Relaxed structures: Cu6Sn5 with Au on 5 of 12 Cu sites

The cell and atoms relaxed within their starting symmetry. The learned potential PET-MAD chose the sites of any additives.

The crystal (Au5Cu7Sn10), relaxed in r2SCAN:
{"group": "P-1", "cell": {"a": 6.826, "b": 6.841, "c": 10.153, "alpha": 82.16, "beta": 82.4, "gamma": 66.66}, "sites": [["Au", "1a", 0, 0, 0], ["Au", "2i", 0.197, 0.194, 0.6065], ["Au", "2i", 0.383, 0.4175, 0.2016], ["Cu", "1b", 0, 0, 0.5], ["Cu", "2i", 0.1669, 0.8426, 0.2498], ["Cu", "2i", 0.1861, 0.2015, 0.1094], ["Cu", "2i", 0.4245, 0.3696, 0.7052], ["Sn", "2i", 0.0574, 0.3736, 0.8581], ["Sn", "2i", 0.184, 0.7956, 0.7438], ["Sn", "2i", 0.2396, 0.5671, 0.4721], ["Sn", "2i", 0.3643, 0.0496, 0.3537], ["Sn", "2i", 0.454, 0.7815, 0.0364]]}
